Relaxed structures from a DFT study of SiH2F adsorbed on Si/Ti-terminated C54-TiSi2(131) (axes a < b < c)

They can include metastable forms and reference structures, such as a clean host or a free molecule. Learned potentials proposed many of the starting structures, and made any amorphous part.

A slab (FH2Si49Ti24), relaxed in rev-vdW-DF2 with the first 36 atoms held:
76
Lattice="11.2998 0 0 -0.3276 9.7828 0 0 0 25" pbc="T T F"
Ti 2.534 0.134 6.02
Si -0.004 1.211 6
Si 8.731 2.317 6.04
Ti 6.192 3.394 6.02
Si 3.653 4.472 6
Si 1.088 5.578 6.04
Ti 9.849 6.655 6.02
Si 7.311 7.733 6
Si 4.746 8.839 6.04
Si 6.667 0.95 6.575
Si 4.103 2.057 6.615
Ti 1.564 3.134 6.596
Si 10.325 4.211 6.575
Si 7.76 5.317 6.615
Ti 5.221 6.395 6.596
Si 2.682 7.472 6.575
Si 0.117 8.578 6.615
Ti 8.879 9.656 6.596
Si 4.083 0.167 8.302
Si 1.518 1.274 8.342
Ti 10.279 2.351 8.322
Si 7.74 3.428 8.302
Si 5.175 4.535 8.342
Ti 2.636 5.612 8.322
Si 0.098 6.689 8.302
Si 8.832 7.796 8.342
Ti 6.294 8.873 8.322
Si 8.189 1.013 8.918
Ti 5.651 2.09 8.898
Si 3.112 3.168 8.878
Si 0.547 4.274 8.918
Ti 9.308 5.351 8.898
Si 6.769 6.428 8.878
Si 4.204 7.535 8.918
Ti 1.666 8.612 8.898
Si 10.427 9.69 8.878
Si 0.529 2.367 10.607
Si 9.298 3.472 10.611
Si 4.145 5.654 10.602
Si 7.822 8.917 10.62
Si 5.592 0.27 10.709
Ti 3.049 1.33 10.691
Ti 6.695 4.597 10.69
Si 1.598 6.79 10.693
Ti 10.359 7.852 10.67
Ti 9.736 1.023 11.217
Si 7.233 2.157 11.202
Ti 2.078 4.298 11.212
Si 10.882 5.413 11.195
Ti 5.742 7.558 11.211
Si 3.237 8.668 11.176
Si 4.598 3.276 11.302
Si 8.274 6.525 11.283
Si 0.629 9.767 11.284
Si 8.405 4.477 12.733
Ti 10.812 3.501 12.85
Ti 7.142 0.297 12.905
Ti 3.114 6.809 12.887
Si 0.651 7.776 12.947
Si 4.697 1.324 12.955
Si 1.987 2.454 12.976
Si 5.498 5.717 12.954
Si 9.313 8.964 12.996
Si 7.243 7.637 13.415
Si -0.032 1.029 13.503
Ti 6.29 3.366 13.538
Si 3.545 4.331 13.543
Si 1.082 5.346 13.521
Si 4.734 8.651 13.508
Ti 2.224 9.773 13.452
Si 8.795 2.086 13.559
Ti 9.8 6.449 13.581
Si 7.277 5.535 14.783
H 6.97 3.958 15.214
F 8.979 5.727 15.387
H 6.688 6.092 16.041

A slab (FH2Si49Ti24), relaxed in rev-vdW-DF2 with the first 36 atoms held:
76
Lattice="11.2998 0 0 -0.3276 9.7828 0 0 0 25" pbc="T T F"
Ti 2.534 0.134 6.02
Si -0.004 1.211 6
Si 8.731 2.317 6.04
Ti 6.192 3.394 6.02
Si 3.653 4.472 6
Si 1.088 5.578 6.04
Ti 9.849 6.655 6.02
Si 7.311 7.733 6
Si 4.746 8.839 6.04
Si 6.667 0.95 6.575
Si 4.103 2.057 6.615
Ti 1.564 3.134 6.596
Si 10.325 4.211 6.575
Si 7.76 5.317 6.615
Ti 5.221 6.395 6.596
Si 2.682 7.472 6.575
Si 0.117 8.578 6.615
Ti 8.879 9.656 6.596
Si 4.083 0.167 8.302
Si 1.518 1.274 8.342
Ti 10.279 2.351 8.322
Si 7.74 3.428 8.302
Si 5.175 4.535 8.342
Ti 2.636 5.612 8.322
Si 0.098 6.689 8.302
Si 8.832 7.796 8.342
Ti 6.294 8.873 8.322
Si 8.189 1.013 8.918
Ti 5.651 2.09 8.898
Si 3.112 3.168 8.878
Si 0.547 4.274 8.918
Ti 9.308 5.351 8.898
Si 6.769 6.428 8.878
Si 4.204 7.535 8.918
Ti 1.666 8.612 8.898
Si 10.427 9.69 8.878
Si 5.64 0.203 10.598
Si 0.491 2.394 10.608
Si 4.164 5.655 10.62
Si 7.844 8.892 10.61
Ti 3.035 1.329 10.675
Si 9.238 3.53 10.695
Ti 6.699 4.589 10.671
Si 1.605 6.792 10.71
Ti 10.362 7.855 10.693
Ti 9.718 1.042 11.221
Si 7.22 2.146 11.186
Ti 2.084 4.301 11.22
Si 10.878 5.409 11.179
Ti 5.751 7.544 11.219
Si 3.242 8.677 11.207
Si 0.942 0.013 11.302
Si 4.609 3.258 11.279
Si 8.269 6.508 11.281
Si 4.752 1.2 12.705
Ti 7.155 0.242 12.854
Ti 10.756 3.554 12.892
Si 8.288 4.527 12.939
Ti 3.154 6.821 12.909
Si 1.866 2.47 12.965
Si 5.659 5.713 13.005
Si 0.709 7.859 12.961
Si 9.31 8.981 12.983
Si 3.612 4.378 13.424
Ti 2.638 0.111 13.54
Si 11.193 1.079 13.545
Si 8.707 2.107 13.519
Si 1.069 5.401 13.508
Ti 9.864 6.518 13.456
Si 7.285 7.554 13.496
Ti 6.114 3.171 13.56
Si 4.805 8.611 13.564
Si 3.776 2.279 14.733
H 3.449 0.719 15.169
H 5.351 2.376 15.183
F 3.178 2.836 16.145

A slab (FH2Si49Ti24), relaxed in rev-vdW-DF2 with the first 36 atoms held:
76
Lattice="11.2998 0 0 -0.3276 9.7828 0 0 0 25" pbc="T T F"
Ti 2.534 0.134 6.02
Si -0.004 1.211 6
Si 8.731 2.317 6.04
Ti 6.192 3.394 6.02
Si 3.653 4.472 6
Si 1.088 5.578 6.04
Ti 9.849 6.655 6.02
Si 7.311 7.733 6
Si 4.746 8.839 6.04
Si 6.667 0.95 6.575
Si 4.103 2.057 6.615
Ti 1.564 3.134 6.596
Si 10.325 4.211 6.575
Si 7.76 5.317 6.615
Ti 5.221 6.395 6.596
Si 2.682 7.472 6.575
Si 0.117 8.578 6.615
Ti 8.879 9.656 6.596
Si 4.083 0.167 8.302
Si 1.518 1.274 8.342
Ti 10.279 2.351 8.322
Si 7.74 3.428 8.302
Si 5.175 4.535 8.342
Ti 2.636 5.612 8.322
Si 0.098 6.689 8.302
Si 8.832 7.796 8.342
Ti 6.294 8.873 8.322
Si 8.189 1.013 8.918
Ti 5.651 2.09 8.898
Si 3.112 3.168 8.878
Si 0.547 4.274 8.918
Ti 9.308 5.351 8.898
Si 6.769 6.428 8.878
Si 4.204 7.535 8.918
Ti 1.666 8.612 8.898
Si 10.427 9.69 8.878
Si 5.636 0.214 10.611
Si 0.495 2.395 10.612
Si 4.166 5.655 10.614
Si 7.848 8.896 10.611
Ti 3.039 1.333 10.684
Si 9.24 3.529 10.694
Ti 6.701 4.59 10.673
Si 1.606 6.793 10.706
Ti 10.363 7.856 10.693
Ti 9.719 1.044 11.215
Si 7.222 2.146 11.184
Ti 2.086 4.301 11.222
Si 10.881 5.409 11.176
Ti 5.758 7.546 11.194
Si 3.243 8.678 11.202
Si 0.948 0.011 11.294
Si 4.612 3.256 11.296
Si 8.27 6.51 11.275
Si 4.738 1.197 12.754
Ti 7.155 0.246 12.855
Ti 10.763 3.554 12.894
Si 8.295 4.529 12.936
Ti 3.156 6.83 12.898
Si 1.881 2.461 12.964
Si 5.656 5.736 13.004
Si 0.705 7.86 12.961
Si 9.315 8.991 12.988
Si 3.631 4.41 13.428
Ti 9.864 6.523 13.449
Si 11.196 1.078 13.528
Si 8.711 2.109 13.52
Si 1.069 5.409 13.498
Si 7.294 7.554 13.485
Si 4.855 8.554 13.546
Ti 2.62 0.081 13.571
Ti 6.123 3.185 13.558
Si 3.792 2.391 14.787
H 5.357 2.543 15.248
F 3.316 0.662 15.396
H 3.176 2.908 16.046

A slab (FH2Si49Ti24), relaxed in rev-vdW-DF2 with the first 36 atoms held:
76
Lattice="11.2998 0 0 -0.3276 9.7828 0 0 0 25" pbc="T T F"
Ti 2.534 0.134 6.02
Si -0.004 1.211 6
Si 8.731 2.317 6.04
Ti 6.192 3.394 6.02
Si 3.653 4.472 6
Si 1.088 5.578 6.04
Ti 9.849 6.655 6.02
Si 7.311 7.733 6
Si 4.746 8.839 6.04
Si 6.667 0.95 6.575
Si 4.103 2.057 6.615
Ti 1.564 3.134 6.596
Si 10.325 4.211 6.575
Si 7.76 5.317 6.615
Ti 5.221 6.395 6.596
Si 2.682 7.472 6.575
Si 0.117 8.578 6.615
Ti 8.879 9.656 6.596
Si 4.083 0.167 8.302
Si 1.518 1.274 8.342
Ti 10.279 2.351 8.322
Si 7.74 3.428 8.302
Si 5.175 4.535 8.342
Ti 2.636 5.612 8.322
Si 0.098 6.689 8.302
Si 8.832 7.796 8.342
Ti 6.294 8.873 8.322
Si 8.189 1.013 8.918
Ti 5.651 2.09 8.898
Si 3.112 3.168 8.878
Si 0.547 4.274 8.918
Ti 9.308 5.351 8.898
Si 6.769 6.428 8.878
Si 4.204 7.535 8.918
Ti 1.666 8.612 8.898
Si 10.427 9.69 8.878
Si 0.517 2.395 10.622
Si 4.179 5.649 10.632
Si 7.83 8.906 10.614
Si 5.601 0.255 10.679
Ti 3.047 1.325 10.683
Si 9.259 3.514 10.676
Ti 6.715 4.582 10.665
Si 1.611 6.775 10.678
Ti 10.36 7.851 10.662
Ti 9.724 1.044 11.204
Si 7.226 2.145 11.175
Ti 2.09 4.304 11.236
Si 10.88 5.409 11.175
Ti 5.741 7.557 11.241
Si 3.196 8.663 11.193
Si 0.944 0.007 11.263
Si 4.617 3.259 11.274
Si 8.265 6.525 11.274
Ti 7.17 0.294 12.874
Si 4.658 1.3 12.937
Ti 10.791 3.54 12.886
Si 8.34 4.541 12.891
Ti 3.145 6.782 12.935
Si 0.654 7.85 12.878
Si 1.959 2.462 12.962
Si 5.659 5.708 12.982
Si 9.315 8.998 12.964
Ti 6.221 3.248 13.444
Ti 9.859 6.532 13.439
Si 4.841 8.678 13.405
Ti 2.513 0.025 13.531
Si 11.241 1.06 13.474
Si 8.754 2.121 13.533
Si 3.702 4.243 13.466
Si 1.016 5.426 13.462
Si 7.349 7.555 13.458
H 2.735 6.715 14.838
Si 3.724 7.874 15.232
F 2.641 9.198 15.537
H 4.147 7.567 16.626
